Relaxed structures from a DFT study of C2H4 adsorbed on bare Co(0001)

They can include metastable forms and reference structures, such as a clean host or a free molecule. Learned potentials proposed many of the starting structures, and made any amorphous part.

A slab (C2Co64H4, net moment 115.4 μB), relaxed in r2SCAN+rVV10 with the first 32 atoms held:
70
Lattice="9.8533 0 0 -4.9267 8.5332 0 0 0 27" pbc="T T F"
Co 0 1.422 5
Co 2.463 1.422 5
Co 4.927 1.422 5
Co 7.39 1.422 5
Co -1.232 3.555 5
Co 1.232 3.555 5
Co 3.695 3.555 5
Co 6.158 3.555 5
Co -2.463 5.689 5
Co 0 5.689 5
Co 2.463 5.689 5
Co 4.927 5.689 5
Co -3.695 7.822 5
Co -1.232 7.822 5
Co 1.232 7.822 5
Co 3.695 7.822 5
Co 1.232 0.711 7.001
Co 3.695 0.711 7.001
Co 6.158 0.711 7.001
Co 8.622 0.711 7.001
Co 0 2.844 7.001
Co 2.463 2.844 7.001
Co 4.927 2.844 7.001
Co 7.39 2.844 7.001
Co -1.232 4.978 7.001
Co 1.232 4.978 7.001
Co 3.695 4.978 7.001
Co 6.158 4.978 7.001
Co -2.463 7.111 7.001
Co 0 7.111 7.001
Co 2.463 7.111 7.001
Co 4.927 7.111 7.001
Co -0.041 1.447 9.088
Co 2.416 1.445 9.067
Co 4.883 1.448 9.055
Co 7.354 1.451 9.077
Co -1.274 3.578 9.085
Co 1.176 3.57 9.07
Co 3.651 3.581 9.054
Co 6.124 3.576 9.066
Co -2.503 5.712 9.065
Co -0.046 5.709 9.063
Co 2.421 5.711 9.054
Co 4.885 5.713 9.055
Co -1.272 7.848 9.058
Co 1.19 7.845 9.054
Co -3.736 7.85 9.067
Co 3.655 7.856 9.067
Co 1.22 0.738 11.023
Co 3.659 0.732 10.979
Co 6.118 0.729 10.971
Co 8.592 0.704 11.033
Co 2.435 2.878 10.973
Co 4.892 2.861 10.979
Co 7.331 2.884 11.032
Co -1.25 5.013 11.018
Co 1.212 4.996 10.973
Co 3.657 4.997 10.983
Co 6.115 5.015 10.978
Co -2.492 7.134 10.983
Co -0.034 7.128 10.978
Co 2.426 7.134 10.979
Co 4.903 7.117 10.979
Co -0.048 2.856 11.078
C -0.429 1.803 12.809
C -1.158 3.068 12.803
H 8.764 0.917 12.963
H 7.598 2.947 12.961
H 0.473 1.699 13.408
H -0.791 3.904 13.397

A slab (C2Co64H4, net moment 103.2 μB), relaxed in rev-vdW-DF2 with the first 32 atoms held:
70
Lattice="9.8918 0 0 -4.9459 8.5665 0 0 0 27.1053" pbc="T T F"
Co 0 1.428 5.019
Co 2.473 1.428 5.019
Co 4.946 1.428 5.019
Co 7.419 1.428 5.019
Co -1.237 3.569 5.019
Co 1.237 3.569 5.019
Co 3.709 3.569 5.019
Co 6.182 3.569 5.019
Co -2.473 5.711 5.019
Co 0 5.711 5.019
Co 2.473 5.711 5.019
Co 4.946 5.711 5.019
Co -3.709 7.853 5.019
Co -1.237 7.853 5.019
Co 1.237 7.853 5.019
Co 3.709 7.853 5.019
Co 1.237 0.714 7.028
Co 3.709 0.714 7.028
Co 6.182 0.714 7.028
Co 8.656 0.714 7.028
Co 0 2.855 7.028
Co 2.473 2.855 7.028
Co 4.946 2.855 7.028
Co 7.419 2.855 7.028
Co -1.237 4.997 7.028
Co 1.237 4.997 7.028
Co 3.709 4.997 7.028
Co 6.182 4.997 7.028
Co -2.473 7.139 7.028
Co 0 7.139 7.028
Co 2.473 7.139 7.028
Co 4.946 7.139 7.028
Co 0.005 1.427 9.077
Co 2.483 1.423 9.063
Co 4.955 1.424 9.064
Co 7.431 1.427 9.08
Co -1.227 3.562 9.075
Co 1.228 3.556 9.074
Co 3.714 3.566 9.063
Co 6.191 3.562 9.067
Co -2.463 5.706 9.067
Co 0.007 5.708 9.066
Co 2.478 5.705 9.064
Co 4.951 5.706 9.062
Co -3.701 7.85 9.066
Co -1.228 7.849 9.063
Co 1.245 7.849 9.064
Co 3.714 7.854 9.068
Co 1.262 0.712 11.008
Co 3.718 0.711 11.006
Co 6.182 0.71 11
Co 8.675 0.677 11.044
Co 2.48 2.858 10.999
Co 4.941 2.853 11.006
Co 7.397 2.885 11.037
Co -1.221 5.01 11.012
Co 1.246 4.994 11
Co 3.711 4.994 11.01
Co 6.174 5.013 11.001
Co -2.464 7.139 11.007
Co 0.008 7.139 11.005
Co 2.473 7.131 11.006
Co 4.959 7.121 11.002
Co -0.018 2.841 11.105
C -0.417 1.806 12.832
C -1.149 3.059 12.817
H 7.627 2.939 12.938
H 8.829 0.893 12.965
H 0.5 1.709 13.425
H -0.8 3.911 13.411

A slab (C2Co64H4, net moment 105.4 μB), relaxed in vdW-DF2 with the first 32 atoms held:
70
Lattice="10.2031 0 0 -5.1016 8.8362 0 0 0 27.9585" pbc="T T F"
Co 0 1.472 5.178
Co 2.55 1.472 5.178
Co 5.102 1.472 5.178
Co 7.652 1.472 5.178
Co -1.276 3.681 5.178
Co 1.276 3.681 5.178
Co 3.826 3.681 5.178
Co 6.377 3.681 5.178
Co -2.55 5.891 5.178
Co 0 5.891 5.178
Co 2.55 5.891 5.178
Co 5.102 5.891 5.178
Co -3.826 8.1 5.178
Co -1.276 8.1 5.178
Co 1.276 8.1 5.178
Co 3.826 8.1 5.178
Co 1.276 0.736 7.249
Co 3.826 0.736 7.249
Co 6.377 0.736 7.249
Co 8.928 0.736 7.249
Co 0 2.945 7.249
Co 2.55 2.945 7.249
Co 5.102 2.945 7.249
Co 7.652 2.945 7.249
Co -1.276 5.155 7.249
Co 1.276 5.155 7.249
Co 3.826 5.155 7.249
Co 6.377 5.155 7.249
Co -2.55 7.363 7.249
Co 0 7.363 7.249
Co 2.55 7.363 7.249
Co 5.102 7.363 7.249
Co 2.567 1.459 9.345
Co 7.66 1.461 9.346
Co 3.837 3.677 9.346
Co 6.39 3.679 9.348
Co 0.012 1.488 9.38
Co 5.113 1.464 9.354
Co -1.239 3.656 9.39
Co 1.262 3.656 9.387
Co -2.54 5.877 9.354
Co 0.011 5.883 9.351
Co 2.56 5.879 9.352
Co 5.112 5.885 9.361
Co -3.816 8.092 9.352
Co -1.264 8.089 9.354
Co 1.286 8.09 9.353
Co 3.838 8.093 9.352
Co 1.294 0.726 11.338
Co 8.928 0.729 11.339
Co 2.59 2.936 11.328
Co 7.628 2.939 11.33
Co -1.28 5.16 11.341
Co 1.292 5.156 11.34
Co 3.838 0.727 11.353
Co 6.382 0.727 11.35
Co 5.109 2.94 11.355
Co 3.837 5.15 11.356
Co 6.382 5.15 11.359
Co -2.544 7.36 11.356
Co 0.009 7.361 11.351
Co 2.559 7.359 11.355
Co 5.109 7.358 11.355
Co 0.005 2.95 11.625
C -0.027 2.244 13.741
C 0.045 3.636 13.743
H -0.969 1.744 13.93
H 0.86 1.651 13.927
H 0.987 4.135 13.932
H -0.841 4.229 13.932

A slab (C2Co64H4, net moment 108.2 μB), relaxed in RPBE with the first 32 atoms held:
70
Lattice="10.0524 0 0 -5.0262 8.7056 0 0 0 27.5454" pbc="T T F"
Co 0 1.451 5.101
Co 2.513 1.451 5.101
Co 5.027 1.451 5.101
Co 7.539 1.451 5.101
Co -1.257 3.627 5.101
Co 1.257 3.627 5.101
Co 3.77 3.627 5.101
Co 6.282 3.627 5.101
Co -2.513 5.804 5.101
Co 0 5.804 5.101
Co 2.513 5.804 5.101
Co 5.026 5.804 5.101
Co -3.77 7.98 5.101
Co -1.257 7.98 5.101
Co 1.257 7.98 5.101
Co 3.77 7.98 5.101
Co 1.257 0.725 7.142
Co 3.77 0.725 7.142
Co 6.282 0.725 7.142
Co 8.796 0.725 7.142
Co 0 2.901 7.142
Co 2.513 2.901 7.142
Co 5.027 2.901 7.142
Co 7.539 2.901 7.142
Co -1.257 5.079 7.142
Co 1.257 5.079 7.142
Co 3.77 5.079 7.142
Co 6.282 5.079 7.142
Co -2.513 7.255 7.142
Co 0 7.255 7.142
Co 2.513 7.255 7.142
Co 5.027 7.255 7.142
Co -0.003 1.458 9.243
Co 2.513 1.45 9.22
Co 5.025 1.452 9.219
Co 7.541 1.455 9.236
Co -1.253 3.623 9.241
Co 1.235 3.615 9.24
Co 3.763 3.629 9.216
Co 6.285 3.624 9.226
Co -2.514 5.802 9.221
Co -0.003 5.805 9.219
Co 2.509 5.801 9.216
Co 5.021 5.803 9.217
Co -3.771 7.981 9.22
Co -1.257 7.981 9.217
Co 1.255 7.981 9.218
Co 3.766 7.988 9.225
Co 1.278 0.727 11.188
Co 3.773 0.725 11.183
Co 6.277 0.725 11.179
Co 8.807 0.696 11.222
Co 2.514 2.907 11.178
Co 5.018 2.902 11.184
Co 7.515 2.93 11.22
Co -1.248 5.096 11.188
Co 1.26 5.076 11.178
Co 3.763 5.077 11.187
Co 6.269 5.095 11.18
Co 5.032 7.24 11.179
Co -2.51 7.258 11.183
Co 0.001 7.258 11.181
Co 2.508 7.251 11.183
Co -0.036 2.883 11.329
C -0.391 1.862 13.116
C -1.121 3.115 13.108
H 9.036 0.949 13.247
H 7.827 3.019 13.233
H 0.549 1.776 13.669
H -0.738 3.978 13.661

The free adsorbate (C2H4), relaxed in rev-vdW-DF2:
6
C2H4
C 0.65 0.039 0.136
C -0.65 -0.039 -0.136
H 1.311 0.711 -0.414
H 1.109 -0.565 0.919
H -1.31 -0.713 0.412
H -1.11 0.567 -0.917

The free adsorbate (C2H4), relaxed in vdW-DF2:
6
C2H4
C 0.651 0.039 0.136
C -0.651 -0.039 -0.136
H 1.308 0.705 -0.409
H 1.108 -0.56 0.913
H -1.307 -0.707 0.407
H -1.109 0.562 -0.911

The free adsorbate (C2H4), relaxed in RPBE:
6
C2H4
C 0.654 0.039 0.136
C -0.654 -0.039 -0.136
H 1.315 0.711 -0.414
H 1.113 -0.566 0.92
H -1.314 -0.713 0.412
H -1.114 0.568 -0.918
